Relaxed structures from a DFT study of H at the coincidence interface of Ru(0001) with β-Si3N4(0001)

They can include metastable forms and reference structures, such as a clean host or a free molecule. Learned potentials proposed many of the starting structures, and made any amorphous part.

A periodic cell (HN96Ru149Si72), relaxed in r2SCAN with the first 67 atoms held:
318
Lattice="13.5215 0 0 -6.7608 11.71 0 0 0 24.551" pbc="T T T"
Ru 2.24 0.791 0.638
Ru 4.955 5.45 0.638
Ru -3.128 5.488 0.618
Ru -0.438 5.472 0.638
Ru 6.314 7.772 0.618
Ru -3.189 10.163 0.618
Ru 4.944 0.763 0.735
Ru -0.457 0.888 0.662
Ru -1.814 3.144 0.735
Ru 6.22 3.066 0.662
Ru 9.002 3.11 0.68
Ru 7.588 5.405 0.707
Ru -1.715 7.775 0.707
Ru 0.995 7.759 0.662
Ru 3.627 7.806 0.735
Ru -0.434 10.147 0.68
Ru -5.877 10.243 0.707
Ru 4.95 10.166 0.68
Ru 7.614 0.785 0.839
Ru 10.392 0.82 0.839
Ru 3.578 3.05 0.823
Ru 0.849 3.183 0.823
Ru 2.329 5.48 0.823
Ru -4.508 7.808 0.788
Ru 2.273 10.108 0.839
N 11.282 1.07 21.818
N 2.063 1.39 21.819
N 6.953 1.432 21.818
N 4.525 4.998 21.819
N 0.169 5.326 21.819
N 8.827 5.316 21.804
N -2.257 8.893 21.804
N 2.044 9.211 21.818
N 6.948 9.215 21.804
Si 9.543 3.704 21.879
Si -1.563 5.524 21.944
Si 5.563 6.399 21.944
Si 5.194 9.401 21.879
Si -1.219 10.318 21.879
Si -4.003 11.5 21.944
N 4.497 0.027 22.009
Si 5.221 1.648 21.953
Si -1.186 2.462 21.953
N -2.228 3.9 22.009
Si 2.723 7.603 21.953
N 4.488 7.787 22.009
N 9.013 0.001 23.216
Si 10.805 0.17 23.215
Si 7.971 1.469 23.215
N 8.974 2.833 23.203
N 2.252 3.904 23.213
Si 8.375 6.158 23.232
N -4.508 7.808 23.184
Si -2.761 8.08 23.232
Si 7.904 9.185 23.232
Si 1.502 10.075 23.215
N -0.181 10.261 23.203
N 4.724 10.329 23.203
Si 1.597 2.174 23.281
Si 4.079 4.202 23.281
Si 1.082 5.337 23.281
N -0.166 2.264 23.372
N 4.882 2.631 23.372
N -2.109 6.414 23.38
N 6.606 6.427 23.38
N 2.041 6.818 23.372
N -4.501 10.583 23.38
Ru 10.34 3.922 2.739
Ru 4.984 8.603 2.738
Ru -1.805 10.903 2.739
Ru 0.916 1.542 2.776
Ru 3.593 1.507 2.805
Ru 6.289 1.571 2.788
Ru 11.735 1.58 2.789
Ru -0.494 3.944 2.805
Ru 2.253 3.906 2.827
Ru 4.968 3.93 2.778
Ru 7.649 3.891 2.764
Ru -1.825 6.235 2.848
Ru 0.876 6.246 2.778
Ru 9.011 6.204 2.758
Ru 3.66 6.265 2.806
Ru 6.309 6.27 2.846
Ru -3.117 8.609 2.758
Ru -0.431 8.589 2.765
Ru 2.258 8.568 2.788
Ru 7.625 8.614 2.757
Ru -4.488 10.921 2.848
Ru 6.3 10.949 2.764
Ru 8.993 1.584 2.864
Ru 0.894 10.904 2.864
Ru 3.633 10.941 2.863
Ru 2.247 0.782 4.929
Ru 4.959 0.774 4.936
Ru 7.644 0.782 4.934
Ru 10.367 0.796 4.934
Ru 13.065 0.784 4.927
Ru 0.886 3.119 4.926
Ru 3.615 3.119 4.928
Ru 6.308 3.123 4.928
Ru 9.014 3.145 4.923
Ru 11.705 3.124 4.937
Ru -0.453 5.471 4.928
Ru 2.249 5.48 4.927
Ru 4.96 5.464 4.931
Ru 7.664 5.459 4.909
Ru 10.354 5.455 4.923
Ru -1.803 7.818 4.906
Ru 0.899 7.81 4.927
Ru 3.607 7.818 4.936
Ru 6.301 7.821 4.922
Ru 9.011 7.809 4.906
Ru -3.145 10.148 4.923
Ru -0.472 10.145 4.923
Ru 2.259 10.14 4.934
Ru 4.971 10.137 4.922
Ru 7.649 10.151 4.909
Ru 9.019 6.267 7.048
Ru -3.174 8.588 7.047
Ru 7.671 8.58 7.048
Ru 0.897 1.567 7.087
Ru 3.608 1.586 7.096
Ru 6.312 1.588 7.1
Ru 9.018 1.568 7.091
Ru 11.733 1.55 7.097
Ru -0.439 3.895 7.092
Ru 2.25 3.91 7.075
Ru 4.953 3.905 7.088
Ru 7.671 3.903 7.068
Ru 10.374 3.892 7.071
Ru 0.903 6.249 7.087
Ru 3.585 6.247 7.092
Ru 6.316 6.246 7.089
Ru -1.802 6.257 7.086
Ru -0.454 8.603 7.067
Ru 2.23 8.586 7.097
Ru 4.939 8.591 7.072
Ru -4.515 10.933 7.087
Ru 0.893 10.939 7.088
Ru 3.603 10.927 7.09
Ru 6.3 10.928 7.064
Ru -1.796 10.951 7.073
Ru 10.352 5.473 9.148
Ru -3.152 10.138 9.148
Ru 13.082 0.747 9.24
Ru 2.243 0.817 9.17
Ru 7.66 0.802 9.219
Ru 10.368 0.77 9.219
Ru 4.963 0.86 9.213
Ru -1.748 3.075 9.206
Ru 0.94 3.115 9.244
Ru 9.027 3.122 9.216
Ru 3.588 3.172 9.233
Ru 6.329 3.167 9.241
Ru 2.211 5.441 9.246
Ru -0.428 5.459 9.176
Ru 4.933 5.454 9.172
Ru 7.728 5.458 9.156
Ru -4.511 7.812 9.238
Ru 0.858 7.814 9.239
Ru 3.526 7.788 9.207
Ru 6.317 7.82 9.151
Ru -1.829 7.872 9.153
Ru 4.948 10.143 9.217
Ru 7.619 10.103 9.159
Ru -0.455 10.164 9.215
Ru 2.233 10.153 9.22
Ru -1.857 6.296 11.12
Ru 6.379 6.273 11.118
Ru -4.514 10.883 11.113
Ru 10.555 3.92 11.228
Ru 4.87 8.426 11.231
Ru -1.892 11.064 11.23
Ru 11.716 1.415 11.288
Ru 0.944 1.512 11.349
Ru 9.033 1.512 11.273
Ru 6.42 1.657 11.289
Ru -0.308 3.882 11.343
Ru 7.668 4.014 11.334
Ru 0.825 6.219 11.344
Ru 3.506 6.162 11.347
Ru 9.047 6.184 11.306
Ru -0.54 8.539 11.328
Ru -3.112 8.646 11.307
Ru 7.587 8.603 11.312
Ru 2.121 8.663 11.29
Ru 3.541 10.939 11.272
Ru 6.407 10.893 11.327
Ru 0.931 10.988 11.273
Ru 3.529 1.66 11.371
Ru 4.986 4.024 11.357
H 3.299 3.4 11.454
N 2.091 1.401 13.211
N 4.489 5.033 13.225
N 0.191 5.278 13.204
N 8.674 5.282 13.222
N -2.148 8.762 13.223
N 7.015 9.359 13.229
N 11.32 1.209 13.32
N 6.824 1.378 13.315
Si 5.11 1.543 13.327
Si -1.19 2.601 13.322
Si 9.395 3.724 13.299
N 11.165 3.974 13.347
Si -1.544 5.581 13.279
Si 5.623 6.368 13.285
Si 2.864 7.545 13.328
N 4.634 7.873 13.349
N 2.159 9.114 13.32
Si 5.308 9.527 13.299
Si -1.151 10.158 13.305
Si -4.05 11.464 13.284
N -2.251 11.561 13.362
N 2.26 11.708 14.548
Si 10.773 0.251 14.624
Si 7.926 1.39 14.623
Si 1.577 2.301 14.621
N 2.261 3.899 14.577
Si 3.986 4.112 14.622
Si 1.219 5.29 14.62
Si 8.282 6.201 14.637
N -4.499 7.8 14.578
Si -2.744 7.962 14.636
Si 8.005 9.24 14.641
Si 1.603 10.064 14.626
N -0.17 2.516 14.725
N 4.675 2.489 14.719
N 8.946 2.83 14.698
N -2.023 6.386 14.738
N 6.559 6.375 14.743
N 2.272 6.7 14.726
N -0.153 10.223 14.702
N 4.752 10.359 14.697
N -4.509 10.65 14.743
N 4.522 -0.001 16.11
N 11.274 1.053 16.111
N 2.026 1.427 16.099
N 6.979 1.425 16.109
Si 5.226 1.622 16.139
Si -1.2 2.471 16.14
Si 9.504 3.71 16.113
N 11.269 3.892 16.108
N 4.518 4.937 16.1
N 0.233 5.338 16.096
N 8.786 5.327 16.089
Si -1.525 5.505 16.142
Si 5.541 6.377 16.144
Si 2.749 7.612 16.142
N 4.506 7.813 16.108
N -2.24 8.841 16.087
N 2.045 9.229 16.113
N 6.99 9.244 16.09
Si 5.231 9.433 16.112
Si -1.198 10.271 16.114
Si -4 11.53 16.145
N 9.018 -0.001 17.528
Si 10.775 0.192 17.536
Si 7.971 1.425 17.536
Si 1.543 2.286 17.538
N 2.257 3.902 17.536
Si 4.013 4.092 17.539
Si 1.215 5.327 17.538
Si 8.3 6.19 17.527
N -4.504 7.805 17.518
Si -2.746 7.991 17.526
Si 7.977 9.234 17.529
Si 1.546 10.09 17.537
N 4.748 10.291 17.549
N -0.217 2.458 17.581
N 4.745 2.482 17.579
N 9 2.865 17.551
N -2.012 6.379 17.575
N 6.537 6.362 17.578
N 2.242 6.767 17.581
N -0.217 10.26 17.552
N -4.514 10.675 17.578
N 4.507 0.001 19.029
N 11.289 1.034 18.979
N 2.018 1.421 18.984
N 6.984 1.45 18.979
Si 5.222 1.619 19.025
Si -1.206 2.475 19.024
Si 9.515 3.714 18.987
N -2.249 3.904 19.028
N 4.524 4.939 18.984
N 0.224 5.349 18.983
N 8.778 5.324 18.967
Si -1.536 5.519 19.021
Si 5.551 6.378 19.021
Si 2.749 7.614 19.026
N 4.508 7.803 19.028
N -2.237 8.84 18.965
N 2.015 9.224 18.981
N 6.986 9.253 18.966
Si 5.223 9.42 18.987
Si -1.211 10.284 18.987
Si -4.01 11.522 19.023
N 9.014 0 20.439
Si 10.777 0.181 20.406
Si 7.977 1.437 20.407
Si 1.539 2.286 20.417
N 9.019 2.867 20.419
N 2.254 3.904 20.445
Si 4.012 4.094 20.418
Si 1.21 5.331 20.418
Si 8.298 6.194 20.396
N -4.507 7.807 20.417
Si -2.752 7.993 20.396
Si 7.976 9.234 20.397
Si 1.528 10.093 20.407
N -0.231 10.281 20.419
N 4.734 10.274 20.418
N -0.216 2.462 20.471
N 4.737 2.486 20.469
N -2.029 6.381 20.466
N 6.541 6.374 20.467
N 2.24 6.763 20.471
N -4.511 10.665 20.467

A slab (HN96Ru150Si72), relaxed in r2SCAN with the first 67 atoms held:
319
Lattice="13.5215 0 0 -6.7608 11.71 0 0 0 35.77" pbc="T T F"
N 11.282 1.07 15.294
N 2.063 1.39 15.295
N 6.953 1.432 15.294
N 4.525 4.998 15.295
N 0.169 5.326 15.295
N 8.827 5.316 15.28
N -2.257 8.893 15.28
N 2.044 9.211 15.294
N 6.948 9.215 15.28
Si 5.221 1.648 15.429
Si -1.186 2.462 15.429
Si 9.543 3.704 15.356
Si -1.563 5.524 15.421
Si 5.563 6.399 15.421
Si 2.723 7.604 15.429
Si 5.194 9.401 15.356
Si -1.219 10.318 15.356
Si -4.003 11.5 15.421
N 4.496 0.027 15.486
N -2.228 3.9 15.486
N 4.488 7.787 15.486
N 9.013 0.001 16.692
Si 10.805 0.17 16.692
Si 7.971 1.469 16.692
N 8.974 2.833 16.679
N 2.252 3.904 16.69
Si 8.375 6.158 16.708
N -4.508 7.808 16.66
Si -2.761 8.08 16.708
Si 7.904 9.185 16.708
Si 1.502 10.075 16.692
N -0.181 10.261 16.679
N 4.724 10.329 16.679
Si 1.597 2.174 16.758
N -0.166 2.264 16.848
N 4.882 2.631 16.848
Si 4.079 4.202 16.758
Si 1.082 5.337 16.758
N 2.041 6.818 16.848
N -2.109 6.414 16.856
N 6.606 6.427 16.856
N -4.501 10.583 16.856
Ru -3.128 5.488 18.645
Ru 6.313 7.772 18.645
Ru -3.189 10.163 18.645
Ru 2.24 0.791 18.666
Ru -0.457 0.888 18.69
Ru 6.22 3.066 18.69
Ru 9.002 3.11 18.708
Ru 4.955 5.45 18.666
Ru 7.588 5.405 18.734
Ru -0.438 5.472 18.666
Ru -1.716 7.775 18.734
Ru 0.995 7.76 18.69
Ru -0.434 10.147 18.708
Ru -5.877 10.243 18.734
Ru 4.95 10.166 18.708
Ru 4.944 0.763 18.763
Ru 3.578 3.05 18.85
Ru -1.814 3.144 18.763
Ru 0.849 3.183 18.85
Ru 2.329 5.48 18.85
Ru -4.508 7.808 18.815
Ru 3.627 7.806 18.763
Ru 7.614 0.785 18.866
Ru 10.392 0.82 18.866
Ru 2.272 10.108 18.866
H 2.208 9.772 5.917
N 4.495 0.007 6.503
N 11.256 3.899 6.496
N 4.518 7.814 6.507
N 11.253 1.057 6.694
N 2.044 1.442 6.703
N 6.964 1.401 6.692
N 4.484 4.983 6.713
N 0.2 5.293 6.707
N 8.808 5.344 6.692
Si 2.714 7.6 6.671
N -2.264 8.867 6.698
N 2.05 9.2 6.739
N 6.98 9.248 6.699
Si 2.797 0.051 6.947
Si 5.38 1.455 6.945
Si 12.073 2.414 6.945
Si 9.561 3.952 6.931
Si -1.381 5.347 6.945
Si 5.318 6.335 6.94
Si -1.461 10.228 6.949
Si 5.398 9.233 6.962
N 9.011 0.002 8.046
Si 7.969 1.434 8.044
Si 8.295 6.205 8.047
Si -2.764 7.99 8.05
Si 10.775 0.187 8.053
Si 1.533 2.304 8.058
N 9.05 2.852 8.136
N 2.246 3.91 8.085
Si 3.992 4.101 8.059
Si 1.207 5.333 8.059
N 2.241 6.784 8.138
N -4.51 7.812 8.071
Si 7.978 9.236 8.05
Si 1.529 10.127 8.117
N 4.684 10.245 8.144
N -0.239 10.324 8.148
N 4.696 2.447 8.152
N -0.245 2.515 8.152
N -2.071 6.342 8.152
N 6.525 6.421 8.152
N -4.46 10.661 8.155
N 11.261 3.904 9.547
N 4.509 7.804 9.547
N 4.505 0.003 9.55
N 11.289 1.004 9.568
N 1.977 1.433 9.574
N 7.004 1.474 9.563
Si 5.245 1.628 9.622
Si -1.224 2.454 9.624
Si 9.486 3.739 9.606
N 4.527 4.91 9.575
N 8.738 5.334 9.561
N 0.235 5.373 9.577
Si -1.517 5.525 9.622
Si 5.539 6.354 9.62
Si 2.735 7.632 9.58
N -2.23 8.808 9.564
N 1.984 9.237 9.561
N 7.003 9.287 9.565
Si 5.242 9.425 9.61
Si -1.231 10.257 9.618
Si -4.034 11.548 9.624
N 9.01 0 11.005
Si 10.768 0.184 11.007
Si 7.974 1.431 11.004
Si 1.532 2.297 11.014
N -0.232 2.469 11.047
N 4.735 2.475 11.047
N 9.009 2.868 11.024
N 2.249 3.908 11.022
Si 4.003 4.092 11.014
Si 1.215 5.34 11.01
Si 8.292 6.198 10.999
N -2.028 6.376 11.046
N 6.53 6.37 11.045
N 2.25 6.779 11.029
N 9.011 7.809 11.002
Si -2.758 7.988 11.002
Si 7.976 9.237 11.001
Si 1.534 10.097 11.012
N -0.229 10.274 11.028
N 4.73 10.278 11.028
N -4.511 10.677 11.046
N 11.286 1.031 12.448
N 6.983 1.456 12.447
N 8.77 5.327 12.439
N -2.24 8.838 12.44
N 2.008 9.225 12.446
N 6.985 9.26 12.44
N 4.502 0.003 12.492
N 2.009 1.424 12.456
Si 5.222 1.62 12.501
Si -1.213 2.475 12.501
Si 9.512 3.721 12.467
N -2.252 3.907 12.492
N 4.523 4.936 12.457
N 0.224 5.361 12.456
Si -1.535 5.521 12.497
Si 5.545 6.377 12.496
Si 2.748 7.616 12.489
N 4.506 7.803 12.492
Si 5.222 9.418 12.469
Si -1.22 10.283 12.471
Si -4.015 11.528 12.498
N 9.013 0 13.909
Si 10.775 0.182 13.884
Si 7.975 1.437 13.883
Si 1.538 2.288 13.896
N -0.22 2.464 13.941
N 4.735 2.485 13.941
N 9.018 2.867 13.891
N 2.252 3.905 13.92
Si 4.01 4.095 13.896
Si 1.209 5.334 13.895
Si 8.296 6.195 13.874
N -2.032 6.381 13.938
N 6.539 6.376 13.937
N 2.241 6.767 13.936
N -4.509 7.808 13.892
Si -2.754 7.993 13.875
Si 7.975 9.235 13.874
Si 1.529 10.093 13.884
N -0.232 10.282 13.892
N 4.731 10.273 13.893
N -4.511 10.667 13.938
Ru 0.914 1.538 20.808
Ru 3.59 1.502 20.829
Ru 6.286 1.565 20.815
Ru 11.733 1.575 20.816
Ru -0.495 3.942 20.829
Ru 4.968 3.925 20.808
Ru 7.649 3.887 20.795
Ru 10.34 3.92 20.768
Ru 0.873 6.242 20.807
Ru 9.008 6.202 20.79
Ru 3.661 6.261 20.828
Ru -3.117 8.603 20.791
Ru -0.434 8.584 20.795
Ru 2.259 8.562 20.817
Ru 4.985 8.6 20.769
Ru 7.627 8.61 20.791
Ru -1.807 10.896 20.767
Ru 6.304 10.945 20.794
Ru 8.991 1.58 20.888
Ru 2.252 3.901 20.853
Ru -1.828 6.235 20.871
Ru 6.312 6.271 20.871
Ru -4.49 10.912 20.87
Ru 0.894 10.898 20.888
Ru 3.634 10.936 20.889
Ru 2.248 0.774 22.945
Ru 0.883 3.118 22.949
Ru 3.617 3.111 22.948
Ru -0.456 5.471 22.944
Ru 2.256 5.482 22.948
Ru 4.964 5.465 22.944
Ru 7.664 5.461 22.939
Ru 10.348 5.46 22.947
Ru -1.802 7.811 22.94
Ru 6.311 7.824 22.947
Ru -3.144 10.14 22.947
Ru 7.656 10.149 22.94
Ru 4.962 0.764 22.965
Ru 7.645 0.776 22.958
Ru 10.369 0.796 22.958
Ru 13.065 0.784 22.954
Ru 6.306 3.118 22.953
Ru 9.012 3.144 22.954
Ru 11.701 3.128 22.964
Ru 0.906 7.809 22.953
Ru 3.616 7.819 22.965
Ru 9.013 7.807 22.959
Ru -0.471 10.138 22.955
Ru 2.265 10.14 22.957
Ru 4.976 10.14 22.955
Ru 0.903 1.561 25.111
Ru 3.601 1.559 25.109
Ru 6.306 1.562 25.114
Ru 9.011 1.56 25.114
Ru 11.722 1.56 25.115
Ru -0.451 3.904 25.109
Ru 2.252 3.901 25.088
Ru 4.954 3.903 25.111
Ru 7.659 3.904 25.107
Ru 10.361 3.905 25.112
Ru -1.807 6.244 25.115
Ru 0.899 6.24 25.111
Ru 3.606 6.24 25.11
Ru 6.31 6.246 25.114
Ru 9.01 6.242 25.103
Ru -3.155 8.584 25.102
Ru -0.453 8.583 25.107
Ru 2.25 8.579 25.114
Ru 4.961 8.587 25.113
Ru 7.661 8.587 25.102
Ru -4.507 10.924 25.116
Ru -1.806 10.922 25.113
Ru 0.901 10.925 25.115
Ru 3.605 10.928 25.116
Ru 6.311 10.928 25.109
Ru -0.449 0.778 27.248
Ru 2.252 0.778 27.237
Ru 4.955 0.776 27.25
Ru 7.661 0.777 27.24
Ru 10.365 0.777 27.241
Ru 0.9 3.12 27.241
Ru 3.604 3.118 27.241
Ru 6.307 3.121 27.248
Ru 9.011 3.121 27.241
Ru -0.453 5.46 27.237
Ru 2.253 5.461 27.24
Ru 4.956 5.461 27.236
Ru 7.662 5.463 27.239
Ru 10.362 5.463 27.242
Ru -1.807 7.804 27.24
Ru 0.898 7.801 27.249
Ru 6.311 7.804 27.242
Ru -3.157 10.142 27.242
Ru -0.452 10.143 27.241
Ru 2.252 10.145 27.242
Ru 4.958 10.146 27.241
Ru 7.661 10.143 27.24
Ru 11.716 3.121 27.251
Ru 3.606 7.803 27.251
Ru 9.013 7.803 27.253
Ru 0.899 1.561 29.289
Ru 3.605 1.556 29.288
Ru 6.309 1.559 29.288
Ru 9.012 1.557 29.288
Ru 11.718 1.556 29.288
Ru -0.453 3.899 29.288
Ru 2.253 3.899 29.281
Ru 4.953 3.897 29.288
Ru 7.662 3.9 29.287
Ru 10.363 3.902 29.288
Ru -1.803 6.241 29.293
Ru 0.903 6.24 29.288
Ru 3.604 6.242 29.288
Ru 6.307 6.241 29.293
Ru 9.012 6.241 29.29
Ru -3.156 8.583 29.29
Ru -0.454 8.584 29.288
Ru 2.25 8.581 29.288
Ru 4.96 8.584 29.288
Ru 7.66 8.583 29.29
Ru -4.509 10.927 29.294
Ru -1.806 10.923 29.288
Ru 0.901 10.926 29.288
Ru 3.603 10.927 29.289
Ru 6.31 10.923 29.287

A slab (HN96Ru150Si72), relaxed in r2SCAN with the first 67 atoms held:
319
Lattice="13.5215 0 0 -6.7608 11.71 0 0 0 35.77" pbc="T T F"
N 11.282 1.07 15.294
N 2.063 1.39 15.295
N 6.953 1.432 15.294
N 4.525 4.998 15.295
N 0.169 5.326 15.295
N 8.827 5.316 15.28
N -2.257 8.893 15.28
N 2.044 9.211 15.294
N 6.948 9.215 15.28
Si 5.221 1.648 15.429
Si -1.186 2.462 15.429
Si 9.543 3.704 15.356
Si -1.563 5.524 15.421
Si 5.563 6.399 15.421
Si 2.723 7.604 15.429
Si 5.194 9.401 15.356
Si -1.219 10.318 15.356
Si -4.003 11.5 15.421
N 4.496 0.027 15.486
N -2.228 3.9 15.486
N 4.488 7.787 15.486
N 9.013 0.001 16.692
Si 10.805 0.17 16.692
Si 7.971 1.469 16.692
N 8.974 2.833 16.679
N 2.252 3.904 16.69
Si 8.375 6.158 16.708
N -4.508 7.808 16.66
Si -2.761 8.08 16.708
Si 7.904 9.185 16.708
Si 1.502 10.075 16.692
N -0.181 10.261 16.679
N 4.724 10.329 16.679
Si 1.597 2.174 16.758
N -0.166 2.264 16.848
N 4.882 2.631 16.848
Si 4.079 4.202 16.758
Si 1.082 5.337 16.758
N 2.041 6.818 16.848
N -2.109 6.414 16.856
N 6.606 6.427 16.856
N -4.501 10.583 16.856
Ru -3.128 5.488 18.645
Ru 6.313 7.772 18.645
Ru -3.189 10.163 18.645
Ru 2.24 0.791 18.666
Ru -0.457 0.888 18.69
Ru 6.22 3.066 18.69
Ru 9.002 3.11 18.708
Ru 4.955 5.45 18.666
Ru 7.588 5.405 18.734
Ru -0.438 5.472 18.666
Ru -1.716 7.775 18.734
Ru 0.995 7.76 18.69
Ru -0.434 10.147 18.708
Ru -5.877 10.243 18.734
Ru 4.95 10.166 18.708
Ru 4.944 0.763 18.763
Ru 3.578 3.05 18.85
Ru -1.814 3.144 18.763
Ru 0.849 3.183 18.85
Ru 2.329 5.48 18.85
Ru -4.508 7.808 18.815
Ru 3.627 7.806 18.763
Ru 7.614 0.785 18.866
Ru 10.392 0.82 18.866
Ru 2.272 10.108 18.866
N 4.504 0.002 6.499
N -2.253 3.906 6.499
N 4.506 7.806 6.499
N 11.256 1.064 6.699
N 2.05 1.436 6.705
N 6.972 1.412 6.699
N 4.492 4.963 6.705
N 0.216 5.315 6.705
N 8.81 5.338 6.693
N -2.268 8.867 6.693
N 2.051 9.238 6.699
N 6.976 9.219 6.693
Si 2.809 0.046 6.944
Si 5.39 1.449 6.945
Si 12.079 2.415 6.945
Si 9.57 3.949 6.933
Si -1.367 5.352 6.944
Si 5.316 6.315 6.944
Si 2.81 7.849 6.945
Si 5.393 9.256 6.933
Si -1.444 10.22 6.933
Si 10.762 0.187 8.048
Si 7.978 1.423 8.048
Si 8.298 6.202 8.045
Si -2.76 7.992 8.045
Si 7.98 9.23 8.045
Si 1.539 10.103 8.048
N 9.013 0.001 8.076
Si 1.538 2.298 8.057
N 9.059 2.851 8.139
N 2.252 3.905 8.086
Si 4.001 4.089 8.057
Si 1.219 5.327 8.057
N -4.508 7.808 8.07
N 4.697 10.246 8.139
N -0.238 10.326 8.139
N 4.696 2.439 8.154
N -0.238 2.521 8.154
N -2.063 6.343 8.15
N 6.522 6.423 8.15
N 2.3 6.753 8.154
N -4.462 10.658 8.15
N 4.505 0.001 9.552
N 11.294 1.003 9.568
N 1.978 1.429 9.575
N 7.005 1.476 9.568
Si 5.248 1.623 9.623
Si -1.221 2.451 9.622
Si 9.491 3.737 9.606
N -2.255 3.905 9.552
N 4.534 4.905 9.575
N 8.739 5.332 9.562
N 0.245 5.38 9.575
Si -1.512 5.526 9.62
Si 5.539 6.354 9.62
Si 2.731 7.639 9.622
N 4.507 7.808 9.552
N -2.227 8.808 9.562
N 1.98 9.235 9.568
N 7.007 9.283 9.562
Si 5.249 9.43 9.606
Si -1.222 10.257 9.606
Si -4.03 11.544 9.62
N 9.013 0.001 11.018
Si 10.769 0.186 11.004
Si 7.976 1.429 11.004
Si 1.534 2.293 11.013
N -0.229 2.47 11.049
N 4.736 2.473 11.049
N 9.012 2.868 11.026
N 2.252 3.905 11.024
Si 4.008 4.088 11.013
Si 1.216 5.333 11.013
Si 8.294 6.198 10.998
N -2.024 6.376 11.046
N 6.531 6.372 11.046
N 2.251 6.771 11.049
N -4.508 7.808 11.004
Si -2.754 7.99 10.998
Si 7.979 9.236 10.998
Si 1.534 10.099 11.004
N -0.229 10.277 11.026
N 4.736 10.279 11.026
N -4.51 10.675 11.046
N 11.289 1.031 12.45
N 6.984 1.457 12.45
N 8.771 5.327 12.44
N -2.239 8.838 12.44
N 2.007 9.225 12.449
N 6.986 9.258 12.44
N 4.503 0.003 12.497
N 2.009 1.422 12.458
Si 5.223 1.619 12.5
Si -1.212 2.475 12.5
Si 9.512 3.72 12.467
N -2.252 3.906 12.496
N 4.525 4.935 12.458
N 0.224 5.357 12.458
Si -1.535 5.52 12.496
Si 5.546 6.377 12.496
Si 2.747 7.62 12.5
N 4.506 7.804 12.497
Si 5.224 9.419 12.466
Si -1.218 10.284 12.467
Si -4.014 11.527 12.496
N 9.013 0.001 13.916
Si 10.776 0.182 13.882
Si 7.975 1.437 13.882
Si 1.538 2.287 13.895
N -0.219 2.465 13.943
N 4.735 2.485 13.943
N 9.019 2.868 13.893
N 2.252 3.905 13.923
Si 4.011 4.094 13.895
Si 1.209 5.333 13.895
Si 8.296 6.196 13.872
N -2.031 6.381 13.939
N 6.539 6.376 13.939
N 2.241 6.765 13.943
N -4.508 7.808 13.895
Si -2.753 7.993 13.872
Si 7.975 9.235 13.872
Si 1.528 10.094 13.882
N -0.233 10.283 13.894
N 4.732 10.273 13.893
N -4.511 10.667 13.939
Ru 0.914 1.539 20.808
Ru 3.59 1.503 20.829
Ru 6.285 1.566 20.815
Ru 11.733 1.576 20.816
Ru -0.495 3.942 20.829
Ru 4.967 3.925 20.808
Ru 7.648 3.887 20.795
Ru 10.34 3.92 20.769
Ru 0.873 6.242 20.806
Ru 9.008 6.203 20.79
Ru 3.66 6.261 20.828
Ru -3.118 8.604 20.791
Ru -0.434 8.584 20.795
Ru 2.259 8.563 20.817
Ru 4.985 8.6 20.77
Ru 7.627 8.609 20.79
Ru -1.807 10.897 20.767
Ru 6.304 10.945 20.795
Ru 8.991 1.581 20.888
Ru 2.252 3.902 20.854
Ru -1.828 6.235 20.871
Ru 6.312 6.272 20.871
Ru -4.49 10.914 20.872
Ru 0.894 10.898 20.887
Ru 3.634 10.937 20.889
Ru 2.246 0.773 22.947
Ru 0.883 3.118 22.948
Ru 3.617 3.111 22.948
Ru -0.456 5.472 22.944
Ru 2.256 5.484 22.947
Ru 4.963 5.466 22.944
Ru 7.664 5.462 22.938
Ru 10.348 5.46 22.946
Ru -1.802 7.812 22.94
Ru 6.312 7.826 22.947
Ru -3.145 10.142 22.946
Ru 7.656 10.152 22.944
Ru 4.961 0.765 22.965
Ru 7.645 0.778 22.958
Ru 10.369 0.797 22.958
Ru 13.067 0.784 22.957
Ru 6.306 3.119 22.952
Ru 9.012 3.146 22.953
Ru 11.701 3.128 22.964
Ru -4.509 7.809 22.959
Ru 0.906 7.81 22.953
Ru 3.616 7.82 22.964
Ru -0.471 10.139 22.954
Ru 2.265 10.141 22.957
Ru 4.977 10.142 22.954
Ru 0.903 1.564 25.118
Ru 3.601 1.56 25.113
Ru 6.305 1.564 25.113
Ru 9.012 1.562 25.113
Ru 11.721 1.561 25.119
Ru -0.452 3.904 25.107
Ru 2.253 3.902 25.085
Ru 4.953 3.904 25.109
Ru 7.658 3.905 25.105
Ru 10.362 3.907 25.11
Ru -1.807 6.245 25.114
Ru 0.899 6.241 25.111
Ru 3.605 6.242 25.108
Ru 6.31 6.248 25.113
Ru 9.01 6.244 25.102
Ru -3.156 8.585 25.099
Ru -0.453 8.584 25.107
Ru 2.25 8.581 25.114
Ru 4.962 8.588 25.11
Ru 7.661 8.589 25.107
Ru -4.506 10.925 25.123
Ru -1.806 10.925 25.11
Ru 0.901 10.925 25.114
Ru 3.604 10.931 25.113
Ru 6.31 10.928 25.117
Ru 2.253 0.779 27.244
Ru 4.956 0.777 27.249
Ru 7.66 0.778 27.238
Ru 10.363 0.778 27.239
Ru -1.805 3.124 27.25
Ru 0.899 3.129 27.235
Ru 3.603 3.121 27.24
Ru 6.307 3.123 27.246
Ru 9.01 3.123 27.239
Ru -0.453 5.461 27.237
Ru 2.252 5.461 27.241
Ru 4.955 5.463 27.234
Ru 7.662 5.464 27.237
Ru 10.363 5.465 27.24
Ru -1.809 7.806 27.241
Ru 0.898 7.803 27.248
Ru 6.309 7.806 27.241
Ru -3.151 10.14 27.235
Ru -0.454 10.145 27.242
Ru 2.254 10.147 27.242
Ru 4.951 10.145 27.234
Ru 7.662 10.143 27.248
Ru -0.451 0.779 27.255
Ru 3.607 7.805 27.252
Ru 9.014 7.804 27.251
Ru 0.898 1.574 29.308
Ru 3.617 1.565 29.287
Ru 6.309 1.561 29.286
Ru 9.011 1.559 29.287
Ru 11.705 1.566 29.286
Ru -0.457 3.901 29.288
Ru 2.256 3.901 29.28
Ru 4.954 3.899 29.286
Ru 7.661 3.902 29.285
Ru 10.363 3.903 29.285
Ru -1.804 6.242 29.294
Ru 0.903 6.243 29.287
Ru 3.604 6.243 29.289
Ru 6.306 6.242 29.291
Ru 9.012 6.243 29.288
Ru -3.159 8.582 29.29
Ru -0.454 8.586 29.286
Ru 2.25 8.582 29.287
Ru 4.961 8.583 29.289
Ru 7.659 8.569 29.289
Ru -4.499 10.923 29.314
Ru -1.804 10.929 29.288
Ru 0.901 10.926 29.289
Ru 3.6 10.933 29.288
Ru 6.302 10.918 29.306
H 0.901 0.002 30.372
